Relaxed structures: P63/mmc InSe(0001) on R-3m Sr3P2O8(0001)

7 cells of InSe(0001) on 4 of Sr3P2O8(0001), with [1-540] along [1-210]; the film is strained by +0.7% and +0.7% in the plane and −0.4% along its normal. The learned potential PET-MAD placed the film on the substrate, for up to three pairs of terminations. DFT then relaxed up to 6 Å on each side of the interface, with the rest of the substrate held and the rest of the film rigid, and the same atoms of each slab alone.

The interface (42 In, 96 O, 24 P, 42 Se and 36 Sr atoms), relaxed in r2SCAN+rVV10:
240
Lattice="10.7265 0 0 -5.3633 9.2895 0 0 0 57.6" pbc="T T F"
Sr -2.68 4.644 7.258
Sr 2.683 4.644 7.258
Sr -5.362 9.288 7.258
Sr 0.001 9.288 7.258
O 2.671 0.104 7.62
O 8.034 0.104 7.62
O 1.434 2.281 7.629
O 3.938 2.265 7.632
O 6.798 2.281 7.629
O 9.301 2.265 7.632
O -0.011 4.748 7.62
O 5.352 4.748 7.62
O -1.247 6.926 7.629
O 1.256 6.91 7.632
O 4.116 6.926 7.629
O 6.619 6.91 7.632
P 2.681 1.547 8.164
P 8.044 1.547 8.164
P -0.001 6.192 8.164
P 5.363 6.192 8.164
Sr 0.002 3.102 9.571
Sr 5.365 3.102 9.571
O 2.68 4.639 9.565
O 8.043 4.639 9.565
Sr -2.68 7.747 9.571
Sr 2.684 7.747 9.571
O -0.002 9.284 9.565
O 5.362 9.284 9.565
O 2.679 1.536 9.706
O 8.042 1.536 9.706
O -0.003 6.18 9.706
O 5.36 6.18 9.706
P -2.682 4.644 11.099
P 2.681 4.644 11.099
P -5.364 9.289 11.099
P -0.001 9.289 11.099
O 0.002 1.458 11.605
O 5.365 1.458 11.605
O -1.422 3.913 11.609
O 1.417 3.918 11.609
O 3.942 3.913 11.609
O 6.78 3.918 11.609
O -2.68 6.102 11.605
O 2.683 6.102 11.605
O -4.103 8.558 11.609
O -1.265 8.563 11.609
O 1.26 8.558 11.609
O 4.099 8.563 11.609
Sr 2.682 1.548 12.132
Sr 8.045 1.548 12.132
Sr 0 6.193 12.132
Sr 5.363 6.193 12.132
Sr 0 3.096 13.685
Sr 5.363 3.096 13.685
Sr -2.682 7.741 13.685
Sr 2.682 7.741 13.685
O 1.258 0.726 14.224
O 4.105 0.726 14.224
O 6.621 0.726 14.224
O 9.469 0.726 14.224
O 2.682 3.192 14.224
O 8.045 3.192 14.224
O -1.424 5.371 14.224
O 1.424 5.371 14.224
O 3.939 5.371 14.224
O 6.787 5.371 14.224
O 0 7.837 14.224
O 5.363 7.837 14.224
P 0 0 14.75
P 5.363 0 14.75
P -2.682 4.645 14.75
P 2.682 4.645 14.75
O 0 3.096 16.118
O 5.363 3.096 16.118
O -2.682 7.741 16.118
O 2.682 7.741 16.118
Sr 2.682 1.548 16.199
Sr 8.045 1.548 16.199
Sr 0 6.193 16.199
Sr 5.363 6.193 16.199
O 0 0 16.279
O 5.363 0 16.279
O -2.682 4.645 16.279
O 2.682 4.645 16.279
P 0 3.096 17.647
P 5.363 3.096 17.647
P -2.682 7.741 17.647
P 2.682 7.741 17.647
O -1.258 2.37 18.173
O 1.258 2.37 18.173
O 4.105 2.37 18.173
O 6.621 2.37 18.173
O 0 4.549 18.173
O 5.363 4.549 18.173
O -3.939 7.015 18.173
O -1.424 7.015 18.173
O 1.424 7.015 18.173
O 3.939 7.015 18.173
O -2.682 9.194 18.173
O 2.682 9.194 18.173
Sr 0 0 18.713
Sr 5.363 0 18.713
Sr -2.682 4.645 18.713
Sr 2.682 4.645 18.713
Sr 2.682 1.548 20.265
Sr 8.045 1.548 20.265
Sr 0 6.193 20.265
Sr 5.363 6.193 20.265
O 0.012 1.639 20.786
O 5.364 1.637 20.797
O -1.252 3.827 20.78
O 1.274 3.828 20.793
O 4.104 3.825 20.793
O 6.629 3.823 20.798
O -2.688 6.275 20.796
O 2.676 6.29 20.787
O -3.952 8.462 20.793
O -1.426 8.463 20.782
O 1.412 8.476 20.797
O 3.938 8.478 20.792
P 0.009 3.098 21.293
P 5.365 3.095 21.305
P -2.687 7.735 21.298
P 2.677 7.746 21.299
O 2.709 1.514 22.705
O 8.088 1.59 22.705
O -0.017 6.193 22.713
O 5.306 6.185 22.703
Sr 10.719 0.007 22.827
O 0.001 3.099 22.825
O 5.362 3.096 22.839
Sr -2.656 4.615 22.827
Sr 2.708 4.67 22.826
O -2.678 7.741 22.831
O 2.678 7.74 22.833
Sr -0.042 9.283 22.825
P 2.686 1.545 24.246
P 8.05 1.55 24.245
P 5.357 6.191 24.243
P -0.003 6.193 24.254
O 6.778 0.829 24.736
O 6.613 5.449 24.745
O 1.417 0.848 24.778
O 3.925 0.818 24.812
O 9.281 0.799 24.793
O 2.696 3.001 24.757
O 8.052 2.986 24.814
O -1.254 5.474 24.803
O 1.253 5.465 24.781
O 4.109 5.488 24.82
O 0.006 7.64 24.791
O 5.399 7.639 24.774
Sr 0.021 3.099 25.132
Sr -2.694 7.726 25.14
Sr 2.669 7.753 25.142
Sr 5.368 3.092 25.151
Se 6.378 1.089 28.133
Se 3.346 3.73 28.132
Se 7.156 5.047 28.115
Se 0.269 6.382 28.118
Se 4.085 7.71 28.202
Se -2.806 9.025 28.216
Se -0.501 2.404 28.273
In 8.64 0.622 29.429
In 1.842 1.983 29.431
In 5.632 3.296 29.437
In -1.288 4.666 29.417
In 2.542 5.921 29.412
In 6.398 7.223 29.427
In -0.474 8.582 29.404
In 8.686 0.633 32.214
In 1.8 1.957 32.216
In 5.627 3.287 32.219
In -1.271 4.62 32.207
In 2.557 5.936 32.204
In 6.388 7.264 32.213
In -0.5 8.592 32.199
Se 6.391 1.074 33.457
Se -0.504 2.401 33.457
Se 3.326 3.728 33.457
Se 7.157 5.055 33.457
Se 0.262 6.382 33.457
Se 4.093 7.709 33.457
Se -2.803 9.036 33.457
Se 8.692 0.632 36.584
Se 1.796 1.959 36.584
Se 5.627 3.286 36.584
Se -1.269 4.613 36.584
Se 2.562 5.94 36.584
Se 6.393 7.267 36.584
Se -0.503 8.594 36.584
In 6.393 1.074 37.837
In -0.503 2.401 37.837
In 3.328 3.728 37.837
In 7.159 5.055 37.837
In 0.263 6.382 37.837
In 4.094 7.709 37.837
In -2.802 9.036 37.837
In 6.392 1.074 40.63
In -0.504 2.401 40.63
In 3.327 3.729 40.63
In 7.158 5.056 40.63
In 0.262 6.383 40.63
In 4.093 7.71 40.63
In -2.803 9.037 40.63
Se 8.691 0.632 41.882
Se 1.795 1.959 41.882
Se 5.626 3.286 41.882
Se -1.27 4.613 41.882
Se 2.561 5.94 41.882
Se 6.392 7.267 41.882
Se -0.504 8.594 41.882
Se 6.392 1.076 45.01
Se -0.504 2.403 45.01
Se 3.327 3.73 45.01
Se 7.158 5.057 45.01
Se 0.263 6.384 45.01
Se 4.094 7.711 45.01
Se -2.802 9.038 45.01
In 8.691 0.633 46.261
In 1.795 1.96 46.261
In 5.626 3.287 46.261
In -1.269 4.614 46.261
In 2.562 5.941 46.261
In 6.392 7.269 46.261
In -0.503 8.596 46.261
In 8.7 0.634 49.06
In 1.804 1.962 49.06
In 5.635 3.289 49.06
In -1.261 4.616 49.06
In 2.57 5.943 49.06
In 6.401 7.27 49.06
In -0.495 8.597 49.06
Se 6.402 1.075 50.315
Se -0.494 2.402 50.315
Se 3.337 3.729 50.315
Se 7.168 5.056 50.315
Se 0.272 6.383 50.315
Se 4.103 7.71 50.315
Se -2.793 9.037 50.315

The strained slab of P63/mmc InSe(0001) alone (42 In and 42 Se atoms), relaxed in r2SCAN+rVV10:
84
Lattice="10.7265 0 0 -5.3633 9.2895 0 0 0 35.84" pbc="T T F"
Se 6.396 1.074 6.84
Se -0.499 2.401 6.84
Se 3.331 3.728 6.84
Se 7.162 5.055 6.84
Se 0.267 6.382 6.84
Se 4.098 7.709 6.84
Se -2.798 9.036 6.84
In 8.694 0.632 8.096
In 1.799 1.959 8.096
In 5.63 3.286 8.096
In -1.266 4.613 8.096
In 2.565 5.94 8.096
In 6.396 7.267 8.096
In -0.5 8.594 8.096
In 8.687 0.631 10.893
In 1.791 1.958 10.893
In 5.622 3.285 10.893
In -1.274 4.612 10.893
In 2.557 5.939 10.893
In 6.388 7.266 10.893
In -0.508 8.593 10.893
Se 6.387 1.073 12.143
Se -0.509 2.401 12.143
Se 3.322 3.728 12.143
Se 7.153 5.055 12.143
Se 0.258 6.382 12.143
Se 4.089 7.709 12.143
Se -2.807 9.036 12.143
Se 8.688 0.631 15.269
Se 1.792 1.958 15.269
Se 5.623 3.286 15.269
Se -1.273 4.613 15.269
Se 2.558 5.94 15.269
Se 6.389 7.267 15.269
Se -0.507 8.594 15.269
In 6.388 1.074 16.522
In -0.507 2.401 16.522
In 3.324 3.728 16.522
In 7.155 5.055 16.522
In 0.259 6.382 16.522
In 4.09 7.709 16.522
In -2.806 9.036 16.522
In 6.388 1.074 19.316
In -0.508 2.401 19.316
In 3.323 3.728 19.316
In 7.154 5.055 19.316
In 0.258 6.382 19.316
In 4.089 7.71 19.316
In -2.806 9.037 19.316
Se 8.687 0.632 20.568
Se 1.791 1.959 20.568
Se 5.622 3.286 20.568
Se -1.274 4.613 20.568
Se 2.557 5.94 20.568
Se 6.388 7.267 20.568
Se -0.508 8.594 20.568
Se 6.388 1.075 23.695
Se -0.508 2.403 23.695
Se 3.323 3.73 23.695
Se 7.154 5.057 23.695
Se 0.259 6.384 23.695
Se 4.09 7.711 23.695
Se -2.806 9.038 23.695
In 8.687 0.633 24.947
In 1.791 1.96 24.947
In 5.622 3.287 24.947
In -1.273 4.614 24.947
In 2.558 5.941 24.947
In 6.388 7.268 24.947
In -0.507 8.595 24.947
In 8.696 0.634 27.746
In 1.8 1.961 27.746
In 5.631 3.288 27.746
In -1.265 4.615 27.746
In 2.566 5.942 27.746
In 6.397 7.27 27.746
In -0.499 8.597 27.746
Se 6.397 1.075 29
Se -0.498 2.402 29
Se 3.333 3.729 29
Se 7.164 5.056 29
Se 0.268 6.383 29
Se 4.099 7.71 29
Se -2.797 9.037 29
